Relaxed structures: Zn0.75Cd0.25S0.1875Se0.125Te0.6875/Zn0.75Cd0.25S0.625Se0.375 on Zn0.6875Cd0.3125Se(001)

Each layer is strained to the substrate's lattice, and an alloy is one quasirandom cell.

Bulk Zn0.75Cd0.25S0.1875Se0.125Te0.6875, strained in its (001) plane (4 Cd, 3 S, 2 Se, 11 Te and 12 Zn atoms), relaxed in r2SCAN+rVV10:
32
Lattice="8.1939 0 0 0 8.1939 0 0 0 12.5029" pbc="T T T"
Cd 4.097 4.034 0.717
Zn 0.023 4.072 0.787
Zn 4.166 0.008 1.005
Zn 8.12 0.015 1.026
Se 2.046 8.186 2.335
S 6.147 8.184 2.352
Te 1.983 4.102 2.477
Te 6.231 4.11 2.458
Zn 2.01 1.896 3.836
Zn 6.225 1.853 3.791
Zn 2.077 6.295 3.911
Zn 6.118 6.344 3.857
Te 4.118 1.947 5.293
Se 4.106 6.326 5.27
Te 0.02 1.942 5.493
Te 8.186 6.255 5.51
Cd 4.039 4.227 6.807
Zn 0.026 4.089 6.936
Cd 4.064 8.162 7.229
Zn 0.022 0.016 7.265
S 6.261 0.08 8.546
Te 6.189 3.988 8.535
Te 1.978 4.121 8.676
S 1.925 8.188 8.665
Zn 6.21 1.856 10.046
Zn 1.999 1.867 10.089
Zn 1.96 6.343 10.105
Cd 6.196 6.266 10.069
Te 4.122 1.839 11.598
Te 4.003 6.306 11.716
Te 8.182 1.97 11.768
Te 0.06 6.215 11.877

Bulk Zn0.75Cd0.25S0.625Se0.375, strained in its (001) plane (4 Cd, 10 S, 6 Se and 12 Zn atoms), relaxed in r2SCAN+rVV10:
32
Lattice="8.1939 0 0 0 8.1939 0 0 0 10.6383" pbc="T T T"
Zn 0.034 0.029 0.723
Zn 0.031 4.068 0.749
Zn 4.064 4.134 0.8
Zn 4.061 8.155 0.772
S 6.176 4.185 1.912
S 6.175 8.098 1.907
S 2.015 0.005 2.023
S 2.014 4.095 2.02
Zn 1.952 6.138 3.213
Zn 6.279 6.135 3.206
Cd 6.198 2.047 3.284
Zn 2.003 2.062 3.27
Se 4.106 6.119 4.39
S 3.977 2.087 4.498
S 0.028 6.127 4.584
S 0.123 2.07 4.698
Zn 0.05 8.166 5.836
Cd 4.039 0.026 5.922
Zn 0.038 4.129 5.939
Cd 4.047 4.086 6.035
S 6.28 4.19 7.261
Se 6.27 8.108 7.274
Se 1.911 0.011 7.425
S 1.9 4.08 7.404
Zn 6.192 6.076 8.641
Zn 1.935 2.12 8.741
Cd 6.231 2.11 8.714
Zn 2.008 6.068 8.66
Se 4.092 6.124 9.979
Se 3.992 2.064 10.106
Se 0.008 6.128 10.052
S 0.098 2.063 10.176

A superlattice of the two layers (10 Cd, 21 S, 11 Se, 16 Te and 38 Zn atoms), relaxed in r2SCAN:
96
Lattice="8.1939 0 0 0 8.1939 0 0 0 34.7118" pbc="T T T"
Zn 0.021 4.133 0.617
Cd 4.084 4.059 0.65
Zn 8.153 8.155 0.808
Zn 4.148 0.024 0.88
Se 2.026 8.144 2.205
S 6.173 8.178 2.186
Te 6.255 4.108 2.335
Te 1.945 4.142 2.365
Zn 6.231 1.838 3.655
Zn 1.967 1.896 3.671
Zn 6.123 6.348 3.731
Zn 2.076 6.303 3.84
Te 4.096 1.947 5.138
Se 4.121 6.323 5.173
Te 0.013 1.937 5.387
Te 8.174 6.252 5.422
Cd 4.044 4.208 6.707
Zn 0.024 4.079 6.851
Cd 4.069 8.188 7.122
Zn 0.02 0.015 7.178
S 6.263 0.081 8.469
Te 6.191 3.985 8.46
Te 1.979 4.121 8.595
S 1.924 8.191 8.584
Zn 1.979 1.866 10.023
Zn 6.227 1.854 9.983
Zn 1.961 6.345 10.039
Cd 6.225 6.266 10.01
Te 4.12 1.833 11.513
Te 4.012 6.324 11.642
Te 8.182 1.964 11.746
Te 0.074 6.225 11.859
Cd 4.091 4.036 13.114
Zn 0.028 4.072 13.281
Zn 4.159 0.024 13.453
Zn 8.123 0.018 13.556
Se 2.09 0.014 14.86
S 6.101 0.004 14.859
Te 2.027 4.087 14.936
Te 6.188 4.119 14.903
Zn 6.129 1.895 16.285
Zn 2.067 1.929 16.387
Zn 2.17 6.271 16.387
Zn 6.056 6.329 16.352
Te 0.014 6.216 17.848
Te 8.17 1.994 17.913
Se 4.109 6.213 17.902
Te 4.126 2.012 17.959
Zn 0.017 4.13 19.397
Zn 4.094 4.224 19.392
Zn 4.083 8.099 19.51
Zn 0.024 8.171 19.535
S 6.174 4.232 20.619
S 2.033 4.11 20.676
S 6.168 8.074 20.719
S 2.035 8.192 20.783
Zn 2.02 2.084 22.009
Cd 6.191 2.087 22.012
Zn 1.964 6.116 21.96
Zn 6.279 6.12 22.01
Se 4.097 6.106 23.19
S 3.98 2.096 23.271
S 0.127 2.081 23.446
S 0.046 6.117 23.366
Zn 0.059 8.173 24.625
Cd 4.039 0.031 24.715
Zn 0.043 4.123 24.734
Cd 4.048 4.078 24.844
S 6.288 4.18 26.077
Se 6.277 8.107 26.089
Se 1.911 0.015 26.245
S 1.898 4.08 26.219
Zn 2.006 6.064 27.501
Zn 6.209 6.066 27.47
Zn 1.92 2.13 27.576
Cd 6.236 2.106 27.558
Se 4.097 6.1 28.822
Se 0.014 6.098 28.921
S 0.1 2.086 29.049
Se 3.983 2.081 28.951
Zn 0.036 0.025 30.204
Zn 4.053 8.151 30.224
Zn 0.042 4.066 30.333
Zn 4.056 4.131 30.336
S 6.164 8.099 31.358
S 6.153 4.179 31.495
S 2.019 8.178 31.5
S 2.041 4.08 31.647
Zn 6.231 6.187 32.721
Zn 2.022 1.963 32.841
Cd 6.165 1.989 32.817
Zn 1.964 6.189 32.799
Se 4.122 6.306 34.024
S 3.989 1.86 34.132
S 8.171 6.191 34.105
S 0.102 2.001 34.23
